Relaxed crystal structures

Sr2TiSnO6 (P21/c), relaxed in r2SCAN:
{"group": "P2_1/n", "cell": {"a": 5.641, "b": 5.62, "c": 7.937, "beta": 89.94}, "sites": [["Sr", "4e", 0.9972, 0.0106, 0.2498], ["Sn", "2b", 0.5, 0, 0], ["Ti", "2c", 0, 0.5, 0], ["O", "4e", 0.0508, 0.4959, 0.2442], ["O", "4e", 0.7401, 0.2713, 0.0264], ["O", "4e", 0.2283, 0.2395, 0.9734]]}

Sr2MnSnO6 (R-3), relaxed in r2SCAN:
{"group": "R-3", "cell": {"a": 5.567, "c": 13.503}, "sites": [["Sr", "6c", 0, 0, 0.2506], ["Sn", "3a", 0, 0, 0], ["Mn", "3b", 0, 0, 0.5], ["O", "18f", 0.4525, -0.0124, 0.2474]]}

Sr2SnGeO6 (R-3), relaxed in r2SCAN:
{"group": "R-3", "cell": {"a": 5.567, "c": 13.528}, "sites": [["Sr", "6c", 0, 0, 0.2504], ["Sn", "3a", 0, 0, 0], ["Ge", "3b", 0, 0, 0.5], ["O", "18f", 0.4543, -0.0131, 0.2472]]}

SrSnSiO5 (C2/c), relaxed in r2SCAN:
{"group": "C2/c", "cell": {"a": 6.822, "b": 9.149, "c": 7.228, "beta": 113.55}, "sites": [["Sr", "4e", 0, 0.1616, 0.25], ["Sn", "4b", 0.5, 0, 0.5], ["Si", "4e", 0, 0.186, 0.75], ["O", "4e", 0.5, 0.079, 0.75], ["O", "8f", 0.1796, 0.0761, 0.9085], ["O", "8f", 0.4, 0.2109, 0.3777]]}

Sr2MnSnO6 (I4/m), relaxed in r2SCAN:
{"group": "I4/m", "cell": {"a": 5.519, "c": 7.929}, "sites": [["Sr", "4d", 0, 0.5, 0.25], ["Sn", "2a", 0, 0, 0], ["Mn", "2b", 0, 0, 0.5], ["O", "4e", 0, 0, 0.2588], ["O", "8h", 0.2953, 0.2223, 0]]}
